Relaxed structures from a DFT study of these cases:
- bis(cyclopentadienyl)dihydridomolybdenum adsorbed on a full inhibitor layer of (dimethylamino)trimethylsilane (bound by SiMe3(NMe2) → SiC5H14N* + ½ H2; 2.0 per nm²) on bare Mo(110)
- the reaction MoCp2H2 → C10H11Mo* + H* (by C-H scission; MoCp2H2 = bis(cyclopentadienyl)dihydridomolybdenum) at a full inhibitor layer of (dimethylamino)trimethylsilane (bound by SiMe3(NMe2) → SiC5H14N* + ½ H2; 2.0 per nm²) on bare Mo(110)
- the reaction MoCp2H2 → MoH(C5H5)2* + H* (MoCp2H2 = bis(cyclopentadienyl)dihydridomolybdenum) at a full inhibitor layer of (dimethylamino)trimethylsilane (bound by SiMe3(NMe2) → SiC5H14N* + ½ H2; 2.0 per nm²) on bare Mo(110)
- bis(cyclopentadienyl)dihydridomolybdenum adsorbed on a full inhibitor layer of (dimethylamino)trimethylsilane (bound by SiMe3(NMe2) → SiC5H14N* + ½ H2; 2.0 per nm²), less one molecule per cell, on bare Mo(110)
- the reaction MoCp2H2 → MoH(C5H5)2* + H* (MoCp2H2 = bis(cyclopentadienyl)dihydridomolybdenum) at a full inhibitor layer of (dimethylamino)trimethylsilane (bound by SiMe3(NMe2) → SiC5H14N* + ½ H2; 2.0 per nm²), less one molecule per cell, on bare Mo(110)

They can include metastable forms and reference structures, such as a clean host or a free molecule. Learned potentials proposed many of the starting structures, and made any amorphous part.

A slab (C25H54Mo89N3Si3), relaxed in r2SCAN+rVV10 with the first 44 atoms held:
174
Lattice="12.9631 0 0 -6.1003 11.8623 0 0 0 30" pbc="T T F"
Mo 6.482 0 6
Mo 9.15 0.539 6
Mo 11.819 1.078 6
Mo 1.525 1.618 6
Mo 4.194 2.157 6
Mo 6.863 2.696 6
Mo 9.532 3.235 6
Mo -0.762 3.774 6
Mo 1.906 4.314 6
Mo 4.575 4.853 6
Mo 7.244 5.392 6
Mo -3.05 5.931 6
Mo -0.381 6.47 6
Mo 2.288 7.01 6
Mo 4.957 7.549 6
Mo 7.625 8.088 6
Mo -2.669 8.627 6
Mo 0 9.166 6
Mo 2.669 9.706 6
Mo 5.338 10.245 6
Mo -4.957 10.784 6
Mo -2.288 11.323 6
Mo 0 0 8.223
Mo 2.669 0.539 8.223
Mo 5.338 1.078 8.223
Mo 8.007 1.618 8.223
Mo 10.676 2.157 8.223
Mo 0.381 2.696 8.223
Mo 3.05 3.235 8.223
Mo 5.719 3.774 8.223
Mo 8.388 4.314 8.223
Mo -1.906 4.853 8.223
Mo 0.763 5.392 8.223
Mo 3.431 5.931 8.223
Mo 6.1 6.47 8.223
Mo 8.769 7.01 8.223
Mo -1.525 7.549 8.223
Mo 1.144 8.088 8.223
Mo 3.813 8.627 8.223
Mo 6.482 9.166 8.223
Mo -3.813 9.706 8.223
Mo -1.144 10.245 8.223
Mo 1.525 10.784 8.223
Mo 4.194 11.323 8.223
Mo -0.758 3.758 10.428
Mo 4.57 4.841 10.448
Mo 4.96 7.546 10.446
Mo 7.607 8.103 10.437
Mo 6.474 0.002 10.453
Mo 9.145 0.531 10.467
Mo 11.819 1.081 10.454
Mo 1.531 1.622 10.467
Mo 4.191 2.135 10.461
Mo 6.878 2.705 10.472
Mo 9.54 3.244 10.464
Mo 1.894 4.307 10.462
Mo 7.243 5.398 10.468
Mo 9.907 5.915 10.47
Mo -0.387 6.456 10.477
Mo 2.296 7.028 10.458
Mo -2.674 8.62 10.467
Mo 0.001 9.177 10.459
Mo 2.672 9.714 10.469
Mo 5.332 10.227 10.465
Mo -4.945 10.799 10.47
Mo -2.283 11.318 10.451
Mo 12.947 0.022 12.58
Mo 5.335 1.07 12.595
Mo 8.013 1.639 12.564
Mo 10.706 2.219 12.578
Mo 3.023 3.286 12.61
Mo 5.684 3.779 12.576
Mo -1.972 4.895 12.631
Mo 0.776 5.41 12.581
Mo 3.453 5.948 12.57
Mo 6.127 6.444 12.563
Mo 8.756 6.993 12.58
Mo -1.483 7.575 12.637
Mo 1.152 8.09 12.589
Mo 6.492 9.168 12.575
Mo -3.798 9.71 12.58
Mo -1.118 10.218 12.568
Mo 4.169 11.386 12.607
Mo 2.667 0.518 12.696
Mo 0.394 2.683 12.659
Mo 3.826 8.584 12.704
Mo 1.563 10.742 12.676
Mo 8.342 4.242 12.771
C -2.644 6.422 14.334
H -3.608 7.055 14.487
C 1.534 3.211 14.556
H 2.638 3.488 14.638
C 2.732 11.236 14.579
H 3.811 11.586 14.662
H -1.889 7.125 14.786
H 4.89 0.375 15.023
H 1.08 4.088 15.048
H 6.081 8.394 15.01
H 8.309 0.207 15.073
H 12.551 0.19 15.107
N 2.784 0.582 15.085
N 3.975 8.593 15.107
H 4.321 2.05 15.247
N 8.415 4.292 15.191
H 0.912 8.056 15.186
H 5.505 10.062 15.24
H 6.31 4.399 15.321
H 4.561 6.577 15.319
H 2.811 6.829 15.335
H -2.706 10.438 15.314
H -4.464 10.666 15.281
H 7.541 2.39 15.407
H 9.315 2.376 15.353
H -1.381 3.364 15.413
H 7.125 5.965 15.395
C 4.133 1.01 15.521
C 5.327 9.023 15.518
C -3.525 11.089 15.645
Si 1.514 1.734 15.695
C 8.446 2.916 15.734
C 7.185 4.925 15.722
Si 9.916 5.202 15.678
C 3.764 7.242 15.672
Si 2.718 9.759 15.699
H 0.271 9.555 15.818
C 1.1 8.85 15.92
C -0.055 0.754 15.977
C -1.665 4.068 16.198
H 12.098 1.428 16.262
H -0.789 4.694 16.399
H 4.259 0.881 16.604
H 5.473 8.908 16.601
H -3.525 11.106 16.743
H 0.103 0.05 16.801
H 8.469 2.92 16.834
H 7.153 4.879 16.819
H 3.787 7.262 16.773
H 1.057 8.402 16.919
H 8.76 6.972 17.039
H 11.052 3.529 17.118
H -1.6 8.701 17.128
C 9.479 6.171 17.231
C 2.03 2.285 17.421
H 2.908 2.933 17.408
C 3.245 10.297 17.43
H 4.096 10.983 17.403
H -2.576 6.632 17.627
H -0.046 10.814 17.791
H 1.208 2.856 17.865
H 2.418 10.817 17.922
H 9.073 5.533 18.022
C -1.769 9.375 17.954
H 2.237 1.441 18.086
H -0.215 6.8 18.14
H 3.517 9.454 18.073
C -0.941 10.493 18.298
H -3.713 8.651 18.829
C -2.893 9.35 18.845
C -0.099 7.075 19.177
H 1.837 8.227 19.19
C -1.566 11.152 19.393
C 0.989 7.831 19.724
C -2.752 10.457 19.725
H 4.914 0.16 19.902
Mo -0.961 8.973 19.989
H -1.873 6.108 20.168
C -0.979 6.705 20.246
H -3.423 10.71 20.529
H -0.101 10.089 20.911
C 0.775 7.91 21.128
C -0.42 7.224 21.445
H -1.853 9.084 21.409
H 1.408 8.425 21.831
H -0.848 7.13 22.429

A slab (C25H54Mo89N3Si3), relaxed in r2SCAN+rVV10 with the first 44 atoms held:
174
Lattice="12.9631 0 0 -6.1003 11.8623 0 0 0 30" pbc="T T F"
Mo 6.482 0 6
Mo 9.15 0.539 6
Mo 11.819 1.078 6
Mo 1.525 1.618 6
Mo 4.194 2.157 6
Mo 6.863 2.696 6
Mo 9.532 3.235 6
Mo -0.762 3.774 6
Mo 1.906 4.314 6
Mo 4.575 4.853 6
Mo 7.244 5.392 6
Mo -3.05 5.931 6
Mo -0.381 6.47 6
Mo 2.288 7.01 6
Mo 4.957 7.549 6
Mo 7.625 8.088 6
Mo -2.669 8.627 6
Mo 0 9.166 6
Mo 2.669 9.706 6
Mo 5.338 10.245 6
Mo -4.957 10.784 6
Mo -2.288 11.323 6
Mo 0 0 8.223
Mo 2.669 0.539 8.223
Mo 5.338 1.078 8.223
Mo 8.007 1.618 8.223
Mo 10.676 2.157 8.223
Mo 0.381 2.696 8.223
Mo 3.05 3.235 8.223
Mo 5.719 3.774 8.223
Mo 8.388 4.314 8.223
Mo -1.906 4.853 8.223
Mo 0.763 5.392 8.223
Mo 3.431 5.931 8.223
Mo 6.1 6.47 8.223
Mo 8.769 7.01 8.223
Mo -1.525 7.549 8.223
Mo 1.144 8.088 8.223
Mo 3.813 8.627 8.223
Mo 6.482 9.166 8.223
Mo -3.813 9.706 8.223
Mo -1.144 10.245 8.223
Mo 1.525 10.784 8.223
Mo 4.194 11.323 8.223
Mo -0.758 3.757 10.427
Mo 4.958 7.545 10.447
Mo 7.606 8.102 10.436
Mo 6.476 0.003 10.454
Mo 9.145 0.531 10.467
Mo 11.819 1.081 10.455
Mo 1.531 1.622 10.469
Mo 4.191 2.135 10.464
Mo 6.879 2.706 10.473
Mo 9.542 3.244 10.463
Mo 1.894 4.305 10.462
Mo 4.57 4.839 10.451
Mo 7.242 5.397 10.467
Mo 9.907 5.915 10.468
Mo -0.386 6.457 10.476
Mo 2.297 7.027 10.456
Mo -2.673 8.62 10.466
Mo 0.003 9.179 10.457
Mo 2.673 9.714 10.47
Mo 5.332 10.225 10.465
Mo -4.946 10.798 10.47
Mo -2.283 11.318 10.451
Mo 12.946 0.018 12.58
Mo 5.335 1.068 12.596
Mo 8.013 1.639 12.563
Mo 10.711 2.22 12.576
Mo 3.021 3.281 12.619
Mo 5.684 3.776 12.579
Mo -1.967 4.896 12.629
Mo 0.774 5.414 12.576
Mo 3.45 5.945 12.57
Mo 6.125 6.443 12.564
Mo 8.755 6.993 12.578
Mo -1.476 7.579 12.634
Mo 1.154 8.095 12.583
Mo 6.487 9.165 12.574
Mo -3.8 9.706 12.577
Mo -1.113 10.218 12.569
Mo 4.169 11.382 12.607
Mo 2.669 0.51 12.696
Mo 0.399 2.681 12.663
Mo 3.814 8.583 12.711
Mo 1.564 10.741 12.686
Mo 8.347 4.25 12.766
C -2.629 6.429 14.322
H -3.595 7.061 14.475
C 1.541 3.16 14.573
C 2.748 11.246 14.583
H 2.645 3.433 14.66
H 3.832 11.59 14.652
H -1.878 7.134 14.774
H 6.019 8.246 15.012
H 12.563 0.098 15.117
H 8.337 0.231 15.065
H 4.87 0.305 15.052
N 2.763 0.516 15.099
H 1.084 4.033 15.068
N 3.93 8.571 15.121
N 8.442 4.302 15.169
H 5.547 9.944 15.24
H 4.304 1.977 15.289
H 7.605 2.38 15.319
H 9.38 2.4 15.289
H 6.336 4.362 15.329
H 4.379 6.514 15.278
H 0.704 8.362 15.319
H -2.742 10.362 15.28
H -4.498 10.607 15.283
H -1.346 3.414 15.421
H 7.117 5.944 15.409
H 2.653 6.893 15.368
C 4.108 0.934 15.549
C 5.31 8.918 15.525
C -3.549 11.015 15.636
Si 1.501 1.678 15.701
C 8.497 2.912 15.678
C 7.204 4.902 15.726
Si 9.924 5.226 15.681
C 3.645 7.228 15.673
Si 2.745 9.8 15.742
C -0.082 0.713 15.968
C 1.099 8.999 16.116
H 12.059 1.402 16.175
C -1.656 4.098 16.214
H 0.359 9.792 16.27
H -0.794 4.729 16.455
H 4.221 0.799 16.631
H 5.455 8.8 16.608
H -3.533 11.014 16.737
H 0.04 0.057 16.838
H 8.5 2.885 16.778
H 7.197 4.844 16.822
H 3.716 7.227 16.772
H 8.754 7.017 16.997
H 1.162 8.409 17.037
H 7.084 0.779 17.096
H 11.04 3.533 17.112
C 9.477 6.226 17.209
H 4.342 10.905 17.343
C 2.001 2.226 17.433
H 2.876 2.881 17.426
C 3.39 10.374 17.421
H 5.754 3.062 17.543
H -2.576 6.706 17.584
H 2.665 11.074 17.847
H 1.171 2.79 17.869
C 6.606 1.062 18.021
H 9.07 5.605 18.012
H 2.212 1.388 18.105
H 3.514 9.553 18.135
C 5.873 2.257 18.249
H 10.248 1.423 18.349
H 7.808 3.501 18.785
C 6.513 0.277 19.217
C 9.865 1.687 19.322
H 10.136 3.9 19.397
H 0.829 11.154 19.356
C 5.343 2.221 19.56
Mo 7.667 2.122 19.741
C 9.832 2.99 19.889
H 4.753 2.998 20.019
C 5.735 1.001 20.178
H 3.196 11.577 20.212
C 9.363 0.786 20.317
H 7.062 3.367 20.694
H 5.447 0.666 21.161
C 9.313 2.902 21.203
C 9.014 1.542 21.484
H 9.154 3.732 21.871
H 8.643 1.155 22.418

A slab (C15H42Mo88N3Si3), relaxed in r2SCAN+rVV10 with the first 44 atoms held:
151
Lattice="12.9631 0 0 -6.1003 11.8623 0 0 0 25" pbc="T T F"
Mo 6.482 0 6
Mo 9.15 0.539 6
Mo 11.819 1.078 6
Mo 1.525 1.618 6
Mo 4.194 2.157 6
Mo 6.863 2.696 6
Mo 9.532 3.235 6
Mo -0.762 3.774 6
Mo 1.906 4.314 6
Mo 4.575 4.853 6
Mo 7.244 5.392 6
Mo -3.05 5.931 6
Mo -0.381 6.47 6
Mo 2.288 7.01 6
Mo 4.957 7.549 6
Mo 7.625 8.088 6
Mo -2.669 8.627 6
Mo 0 9.166 6
Mo 2.669 9.706 6
Mo 5.338 10.245 6
Mo -4.957 10.784 6
Mo -2.288 11.323 6
Mo 0 0 8.223
Mo 2.669 0.539 8.223
Mo 5.338 1.078 8.223
Mo 8.007 1.618 8.223
Mo 10.676 2.157 8.223
Mo 0.381 2.696 8.223
Mo 3.05 3.235 8.223
Mo 5.719 3.774 8.223
Mo 8.388 4.314 8.223
Mo -1.906 4.853 8.223
Mo 0.763 5.392 8.223
Mo 3.431 5.931 8.223
Mo 6.1 6.47 8.223
Mo 8.769 7.01 8.223
Mo -1.525 7.549 8.223
Mo 1.144 8.088 8.223
Mo 3.813 8.627 8.223
Mo 6.482 9.166 8.223
Mo -3.813 9.706 8.223
Mo -1.144 10.245 8.223
Mo 1.525 10.784 8.223
Mo 4.194 11.323 8.223
Mo -0.758 3.756 10.428
Mo 4.571 4.841 10.449
Mo 4.959 7.546 10.447
Mo 7.605 8.102 10.437
Mo 6.477 0.003 10.454
Mo 9.147 0.533 10.467
Mo 11.82 1.081 10.455
Mo 1.531 1.621 10.469
Mo 4.192 2.136 10.461
Mo 6.88 2.707 10.473
Mo 9.54 3.244 10.466
Mo 1.896 4.306 10.461
Mo 7.243 5.396 10.469
Mo 9.907 5.914 10.469
Mo -0.386 6.455 10.475
Mo 2.297 7.029 10.457
Mo -2.674 8.618 10.464
Mo 0 9.177 10.455
Mo 2.673 9.715 10.47
Mo 5.333 10.226 10.465
Mo -4.946 10.798 10.47
Mo -2.283 11.318 10.452
Mo 12.95 0.02 12.583
Mo 5.336 1.072 12.593
Mo 8.018 1.638 12.57
Mo 10.71 2.221 12.581
Mo 3.023 3.286 12.612
Mo 5.686 3.78 12.577
Mo -1.969 4.894 12.63
Mo 0.774 5.413 12.575
Mo 3.452 5.951 12.57
Mo 6.124 6.446 12.569
Mo 8.754 6.992 12.578
Mo -1.48 7.578 12.63
Mo 1.151 8.095 12.585
Mo 6.487 9.166 12.573
Mo -3.8 9.706 12.576
Mo -1.118 10.217 12.566
Mo 4.169 11.384 12.604
Mo 2.673 0.51 12.696
Mo 0.4 2.681 12.661
Mo 3.814 8.59 12.714
Mo 1.556 10.743 12.674
Mo 8.341 4.241 12.78
C -2.63 6.429 14.318
H -3.598 7.057 14.475
C 1.548 3.176 14.564
H 2.648 3.469 14.646
C 2.714 11.273 14.564
H 3.803 11.595 14.647
H -1.88 7.141 14.764
H 8.312 0.261 15.049
H 4.923 0.387 15.019
H 12.629 0.087 15.104
N 2.815 0.558 15.106
H 1.082 4.045 15.057
H 6.007 8.339 15.054
N 3.909 8.614 15.127
H 4.326 2.053 15.239
N 8.432 4.332 15.213
H 4.408 6.571 15.313
H 0.711 8.299 15.25
H 5.491 10.026 15.26
H -2.644 10.421 15.312
H -4.403 10.625 15.323
H 7.541 2.44 15.448
H 9.314 2.411 15.387
H -1.375 3.376 15.413
H 6.33 4.461 15.362
H 7.159 6.02 15.406
H 2.672 6.906 15.371
C 4.159 1.012 15.521
C 5.274 8.997 15.549
Si 1.53 1.699 15.699
C 7.212 4.984 15.747
Si 9.941 5.232 15.686
C 3.65 7.269 15.688
Si 2.687 9.821 15.723
C -3.462 11.06 15.665
C 8.451 2.961 15.767
C -0.033 0.703 15.961
C 1.055 8.97 16.045
H 12.092 1.368 16.174
C -1.649 4.083 16.199
H 0.28 9.736 16.153
H -0.768 4.703 16.398
H 4.302 0.898 16.605
H 5.401 8.891 16.636
H 0.102 0.04 16.823
H 7.195 4.956 16.845
H 3.701 7.283 16.788
H -3.443 11.076 16.765
H 8.479 2.974 16.867
H 8.799 7.018 17.04
H 1.107 8.401 16.98
H 11.066 3.546 17.119
C 9.552 6.247 17.221
C 2.015 2.267 17.429
H 2.894 2.914 17.426
C 3.257 10.408 17.422
H 4.165 11.014 17.373
H -2.493 6.753 17.534
H 1.184 2.847 17.843
H 2.469 11.036 17.849
H 2.202 1.436 18.115
H 9.216 5.634 18.062
H 3.429 9.588 18.124

A slab (C25H54Mo89N3Si3), relaxed in r2SCAN+rVV10 with the first 44 atoms held:
174
Lattice="12.9631 0 0 -6.1003 11.8623 0 0 0 30" pbc="T T F"
Mo 6.482 0 6
Mo 9.15 0.539 6
Mo 11.819 1.078 6
Mo 1.525 1.618 6
Mo 4.194 2.157 6
Mo 6.863 2.696 6
Mo 9.532 3.235 6
Mo -0.762 3.774 6
Mo 1.906 4.314 6
Mo 4.575 4.853 6
Mo 7.244 5.392 6
Mo -3.05 5.931 6
Mo -0.381 6.47 6
Mo 2.288 7.01 6
Mo 4.957 7.549 6
Mo 7.625 8.088 6
Mo -2.669 8.627 6
Mo 0 9.166 6
Mo 2.669 9.706 6
Mo 5.338 10.245 6
Mo -4.957 10.784 6
Mo -2.288 11.323 6
Mo 0 0 8.223
Mo 2.669 0.539 8.223
Mo 5.338 1.078 8.223
Mo 8.007 1.618 8.223
Mo 10.676 2.157 8.223
Mo 0.381 2.696 8.223
Mo 3.05 3.235 8.223
Mo 5.719 3.774 8.223
Mo 8.388 4.314 8.223
Mo -1.906 4.853 8.223
Mo 0.763 5.392 8.223
Mo 3.431 5.931 8.223
Mo 6.1 6.47 8.223
Mo 8.769 7.01 8.223
Mo -1.525 7.549 8.223
Mo 1.144 8.088 8.223
Mo 3.813 8.627 8.223
Mo 6.482 9.166 8.223
Mo -3.813 9.706 8.223
Mo -1.144 10.245 8.223
Mo 1.525 10.784 8.223
Mo 4.194 11.323 8.223
Mo 6.857 2.719 10.445
Mo 9.545 3.212 10.419
Mo 4.928 7.556 10.43
Mo 7.612 8.079 10.445
Mo -2.675 8.637 10.421
Mo 5.354 10.234 10.434
Mo 6.492 0.016 10.451
Mo 9.152 0.53 10.462
Mo 11.82 1.061 10.467
Mo 1.533 1.613 10.469
Mo 4.192 2.146 10.501
Mo -0.748 3.792 10.46
Mo 1.91 4.304 10.467
Mo 4.578 4.866 10.485
Mo 7.225 5.389 10.454
Mo -3.05 5.934 10.455
Mo -0.387 6.457 10.49
Mo 2.272 6.988 10.475
Mo -0.007 9.163 10.458
Mo 2.676 9.716 10.467
Mo -4.944 10.802 10.474
Mo -2.286 11.317 10.454
Mo 8.378 4.273 12.548
Mo -1.163 10.273 12.538
Mo 5.371 1.102 12.568
Mo 8.059 1.623 12.612
Mo 10.725 2.183 12.571
Mo 0.378 2.619 12.614
Mo 3.108 3.245 12.593
Mo 3.472 5.965 12.596
Mo 6.176 6.425 12.618
Mo 8.803 7.055 12.569
Mo 1.103 8.132 12.639
Mo 3.817 8.625 12.563
Mo 6.427 9.177 12.575
Mo -3.851 9.684 12.558
Mo 1.489 10.721 12.607
Mo 6.776 11.809 12.576
Mo -1.904 4.822 12.66
Mo -1.553 7.555 12.661
Mo 4.121 11.357 12.704
Mo 2.676 0.528 12.831
Mo 5.654 3.744 12.809
Mo 0.79 5.375 12.774
H -0.506 4.645 14.087
H -0.267 8.016 14.145
C 7.786 5.84 14.237
H 2.098 5.379 14.325
C 1.971 2.219 14.368
H 8.377 4.849 14.407
C 2.543 11.83 14.355
H 8.052 0.942 14.51
H 0.907 2.597 14.563
H 2.577 3.124 14.627
H 8.538 6.594 14.58
H 1.713 11.071 14.592
H -3.6 9.365 14.799
Mo -0.675 6.337 14.852
H -1.454 10.322 15.021
C 1.538 5.856 15.244
H 2.383 7.95 15.221
H -5.066 10.295 15.233
N -3.265 11.411 15.157
H 4.853 0.192 15.338
N 5.824 4.086 15.266
H 4.923 7.36 15.388
C -4.004 10.179 15.437
H 5.954 1.994 15.478
H 7.504 2.82 15.509
H 3.971 5.063 15.505
H -3.372 7.648 15.529
H 12.662 0.403 15.614
H 10.895 1.914 15.575
C -1.871 11.189 15.561
H 9.816 4.938 15.735
Si 6.703 5.603 15.71
H 5.232 10.387 15.713
Si 2.099 1.035 15.801
C 6.469 2.887 15.842
H 3.938 3.306 15.751
C 2.217 7.04 15.788
C 4.509 4.212 15.912
C -2.579 7.097 15.994
Si 9.375 0.025 16.096
C -2.466 5.68 16.11
C 5.706 7.118 16.103
H 6.425 7.947 16.087
H 9.412 2.484 16.328
H 1.18 3.891 16.293
C 1.58 4.891 16.349
H 3.841 9.499 16.303
C 0.389 0.668 16.42
C 10.168 1.696 16.363
H 1.196 9.989 16.379
C 4.399 10.432 16.418
H -3.859 9.842 16.476
H -1.808 10.965 16.635
C -1.483 7.682 16.681
H -1.258 8.735 16.746
H 0 1.574 16.894
H 6.434 2.896 16.939
C -1.312 5.408 16.893
H 4.609 4.347 16.999
C 2.539 6.816 17.1
H 5.273 7.065 17.104
H 4.158 1.643 17.165
H -0.957 4.429 17.171
C -0.71 6.648 17.23
H -5.723 11.734 17.168
N 1.913 11.805 17.191
C 3.083 1.554 17.311
H 10.678 1.758 17.328
H 8.298 4.427 17.321
C 7.587 5.251 17.333
C 1.232 10.53 17.33
C 2.151 5.477 17.445
H 4.792 10.462 17.439
H 2.719 2.507 17.702
H 8.125 6.146 17.656
H 0.198 10.688 17.661
H 0.217 6.78 17.76
H 2.983 7.534 17.777
H 2.914 0.793 18.081
H 6.832 5.034 18.097
H 1.712 9.867 18.068
H 8.423 1.682 18.299
C 7.958 0.704 18.423
H 2.258 5.027 18.425
H 6.913 0.867 18.719
H 8.456 0.195 19.265

A slab (C25H54Mo89N3Si3), relaxed in r2SCAN+rVV10 with the first 44 atoms held:
174
Lattice="12.9631 0 0 -6.1003 11.8623 0 0 0 30" pbc="T T F"
Mo 6.482 0 6
Mo 9.15 0.539 6
Mo 11.819 1.078 6
Mo 1.525 1.618 6
Mo 4.194 2.157 6
Mo 6.863 2.696 6
Mo 9.532 3.235 6
Mo -0.762 3.774 6
Mo 1.906 4.314 6
Mo 4.575 4.853 6
Mo 7.244 5.392 6
Mo -3.05 5.931 6
Mo -0.381 6.47 6
Mo 2.288 7.01 6
Mo 4.957 7.549 6
Mo 7.625 8.088 6
Mo -2.669 8.627 6
Mo 0 9.166 6
Mo 2.669 9.706 6
Mo 5.338 10.245 6
Mo -4.957 10.784 6
Mo -2.288 11.323 6
Mo 0 0 8.223
Mo 2.669 0.539 8.223
Mo 5.338 1.078 8.223
Mo 8.007 1.618 8.223
Mo 10.676 2.157 8.223
Mo 0.381 2.696 8.223
Mo 3.05 3.235 8.223
Mo 5.719 3.774 8.223
Mo 8.388 4.314 8.223
Mo -1.906 4.853 8.223
Mo 0.763 5.392 8.223
Mo 3.431 5.931 8.223
Mo 6.1 6.47 8.223
Mo 8.769 7.01 8.223
Mo -1.525 7.549 8.223
Mo 1.144 8.088 8.223
Mo 3.813 8.627 8.223
Mo 6.482 9.166 8.223
Mo -3.813 9.706 8.223
Mo -1.144 10.245 8.223
Mo 1.525 10.784 8.223
Mo 4.194 11.323 8.223
Mo 9.14 0.538 10.439
Mo 9.543 3.218 10.417
Mo -0.76 3.788 10.431
Mo 4.939 7.552 10.437
Mo -2.685 8.629 10.447
Mo 5.349 10.213 10.445
Mo 6.487 0.016 10.457
Mo 11.836 1.068 10.45
Mo 1.533 1.619 10.458
Mo 4.187 2.149 10.504
Mo 6.864 2.719 10.46
Mo 1.924 4.302 10.453
Mo 4.574 4.87 10.47
Mo 7.236 5.39 10.477
Mo 9.905 5.938 10.472
Mo -0.375 6.459 10.471
Mo 2.295 7.007 10.482
Mo 7.615 8.074 10.466
Mo -0.005 9.177 10.458
Mo 2.672 9.722 10.464
Mo -4.931 10.798 10.49
Mo -2.287 11.324 10.459
Mo -1.126 10.228 12.547
Mo 5.351 1.063 12.583
Mo 8.065 1.58 12.578
Mo 10.759 2.19 12.567
Mo 0.383 2.662 12.578
Mo 3.047 3.287 12.603
Mo -1.909 4.777 12.579
Mo 3.364 5.939 12.594
Mo -1.472 7.535 12.612
Mo 1.165 8.167 12.58
Mo 6.471 9.183 12.555
Mo -3.81 9.664 12.561
Mo 1.52 10.783 12.645
Mo 4.19 11.367 12.552
Mo 6.837 11.81 12.62
Mo 8.463 4.269 12.652
Mo 0.702 5.452 12.681
Mo 6.076 6.49 12.685
Mo 8.74 6.954 12.663
Mo 2.702 0.522 12.811
Mo 5.761 3.811 12.766
Mo 3.743 8.677 12.779
H 4.457 7.085 13.703
C 2.673 11.828 14.321
H 9.929 0.085 14.416
C 1.833 2.332 14.394
H 5.191 2.954 14.395
C -0.901 5.805 14.406
H 8.271 3.843 14.457
H -1.86 5.192 14.539
H 0.861 2.9 14.565
H -1.293 6.873 14.558
H 8.449 0.979 14.68
H 2.578 3.083 14.764
Mo 7.206 5.281 14.756
H -3.425 7.384 14.833
H 6.957 11.116 14.835
H 5.121 0.106 14.984
H -4.068 9.899 15.109
N -3.088 11.769 15.132
C 5.724 3.619 15.22
H 7.096 8.354 15.25
H -2.297 9.812 15.206
N 3.364 9.136 15.324
H -1.222 2.982 15.392
H 2.006 5.306 15.441
C 8.755 6.897 15.43
H 1.664 7.877 15.419
H 4.257 1.571 15.527
H 5.172 8.154 15.543
H 5.316 9.916 15.478
C -3.177 10.367 15.548
C 0.128 0.007 15.65
C 4.283 0.485 15.595
H 12.206 0.635 15.556
Si 1.706 0.985 15.663
H 3.992 4.942 15.745
H 3.219 7.076 15.652
C 7.464 7.446 15.695
H 0.131 9.948 15.659
H 7.28 2.088 15.79
Si 2.524 10.674 15.77
C 2.65 7.977 15.879
C 4.727 9.089 15.87
C 6.485 2.74 16.119
C 4.734 4.244 16.097
Si -0.33 5.56 16.215
H 9.798 5.136 16.326
C 8.922 5.764 16.28
H 10.317 2.814 16.42
C -1.567 3.046 16.43
C 1.47 5.099 16.372
C 0.804 10.379 16.402
H -0.358 8.001 16.486
H 4.476 0.223 16.642
H 1.579 4.037 16.586
H -3.244 10.268 16.643
H 6.91 11.292 16.579
C 6.837 6.639 16.677
H 0.414 11.356 16.696
H -1.073 2.257 17.016
N -1.32 4.355 16.984
C 7.746 5.611 17.044
H 2.535 8.05 16.973
H 4.741 9.122 16.97
H 4.444 11.734 17.021
H 5.845 6.764 17.079
C -0.695 7.166 17.101
H 1.955 5.643 17.187
H -1.772 7.288 17.249
C 3.412 11.452 17.234
H 0.815 9.75 17.295
C 2.004 1.525 17.43
C 6 2.866 17.399
C 4.922 3.808 17.388
H 8.971 0.502 17.505
H 2.88 2.167 17.534
H 7.543 4.816 17.742
H 1.136 2.07 17.814
H 2.142 0.648 18.072
H -0.2 7.249 18.072
H 3.413 10.803 18.114
H 6.392 2.371 18.279
H 4.375 4.146 18.259
C -1.724 4.43 18.372
H 10.177 4.165 18.479
H -1.592 5.435 18.769
H -1.151 3.733 19.003
